Relaxed point defects in Bi2O3 (P-421c)

Each is one defect in a periodic cell, named by the atoms that it adds and removes. Nearby atoms may have rearranged, and its site needn't be the most stable one. Unless it was free, the lattice is the bulk crystal's, which may come from another functional.

One interstitial O atom (Bi24O37, charge -2), relaxed in r2SCAN:
61
Lattice="0 7.8519 5.6358 7.8519 0 5.6358 7.8519 7.8519 -5.6358" pbc="T T T"
O 6.433 6.158 -2.545
O 9.348 9.421 -2.543
O 11.789 7.759 -2.273
Bi 9.718 11.554 -1.46
Bi 5.948 4.111 -1.428
Bi 5.844 8.054 -1.389
Bi 9.901 7.571 -1.328
O 7.845 11.801 -0.483
O 5.374 10.122 -0.276
O 10.338 5.53 -0.164
O 2.298 2.552 0.263
O 5.541 5.341 0.258
O 10.081 10.356 0.298
O 4.036 7.832 0.511
O 11.728 7.847 0.514
Bi 0.247 2.003 1.391
Bi 7.66 5.88 1.382
Bi 8.008 9.871 1.372
Bi 7.636 13.65 1.356
Bi 11.566 13.794 1.403
Bi 4.107 1.895 1.507
Bi 3.705 5.977 1.493
Bi 4.151 9.721 1.465
Bi 11.97 9.73 1.472
Bi 11.537 6.011 1.568
O 7.83 11.767 2.293
O 7.856 4.064 2.395
O 14.065 9.257 2.5
O 6.147 1.418 2.604
O 1.627 6.413 2.572
O 9.485 6.529 2.56
O 6.171 9.318 2.602
O 9.531 14.176 2.603
O 6.339 6.243 3.022
O 9.224 9.55 3.084
O 11.866 7.848 3.26
O 3.801 7.905 3.256
Bi 5.958 4.131 4.106
Bi 9.673 3.733 4.16
Bi 1.964 7.703 4.237
Bi 9.745 11.563 4.174
Bi 13.835 12.028 4.165
Bi 5.819 0.18 4.3
Bi 5.795 7.988 4.347
Bi 9.856 7.76 4.388
O 7.793 3.807 5.13
O 7.863 11.859 5.099
O 5.256 2.292 5.346
O 2.439 5.58 5.376
O 10.201 5.598 5.484
O 5.444 10.151 5.525
O 5.532 5.477 5.734
O 7.843 7.851 5.686
O 10.113 10.21 5.799
O 13.435 13.205 5.932
O 3.801 7.879 6.186
Bi 7.723 5.836 6.935
Bi 7.948 9.882 6.928
O 7.897 3.807 8.055
O 6.471 6.223 8.738
O 9.204 9.537 8.72

One interstitial Bi atom (Bi25O36, charge +4, atomic moments summing to 0.9 μB), loosely relaxed in r2SCAN:
61
Lattice="0 7.8519 5.6358 7.8519 0 5.6358 7.8519 7.8519 -5.6358" pbc="T T T"
O 9.586 9.333 -2.782
O 6.622 6.264 -2.581
O 11.844 7.521 -2.2
Bi 5.842 8.095 -1.416
Bi 9.76 11.552 -1.382
Bi 9.842 7.455 -1.31
Bi 13.752 7.93 -1.183
O 7.828 11.59 -0.498
O 10.331 5.538 -0.254
O 2.317 2.481 -0.071
O 5.506 5.373 0.125
O 10.119 10.402 0.42
O 11.741 7.843 0.481
O 3.988 8.106 0.525
Bi 3.842 3.933 0.616
Bi 7.574 5.796 1.249
Bi 0.277 2.053 1.307
Bi 7.783 13.675 1.27
Bi 11.608 5.947 1.438
Bi 8.121 9.849 1.401
Bi 11.492 13.517 1.446
Bi 11.997 9.687 1.523
Bi 3.943 1.273 1.934
Bi 4.063 6.596 1.937
O 7.53 3.93 2.282
O 7.965 11.797 2.286
O 9.418 6.307 2.54
O 14.144 9.272 2.489
O 9.578 14.185 2.535
O 6.027 1.284 2.646
O 1.907 6.526 2.576
O 6.169 9.731 2.69
O 6.146 6.637 2.784
O 9.22 9.394 3.21
O 11.817 7.767 3.265
O 3.878 8.215 3.41
Bi 9.481 3.696 3.791
Bi 6.157 12.051 3.844
Bi 13.884 12.049 4.1
Bi 9.938 7.506 4.24
Bi 9.763 11.465 4.224
Bi 1.951 7.784 4.343
Bi 5.83 8.414 4.308
Bi 5.86 4.072 4.382
O 7.828 3.933 5.094
O 10.524 5.304 5.138
O 12.94 10.23 5.057
O 7.85 11.803 5.082
O 5.334 2.242 5.384
O 2.351 5.53 5.389
O 5.234 10.332 5.416
O 13.458 13.227 5.859
O 9.924 10.366 6.065
O 5.711 5.246 6.154
O 3.934 7.573 6.167
Bi 11.944 10.09 6.908
Bi 7.792 9.874 6.96
Bi 7.786 5.819 7.051
O 8.098 3.918 7.948
O 8.863 9.428 8.771
O 6.881 6.252 8.936
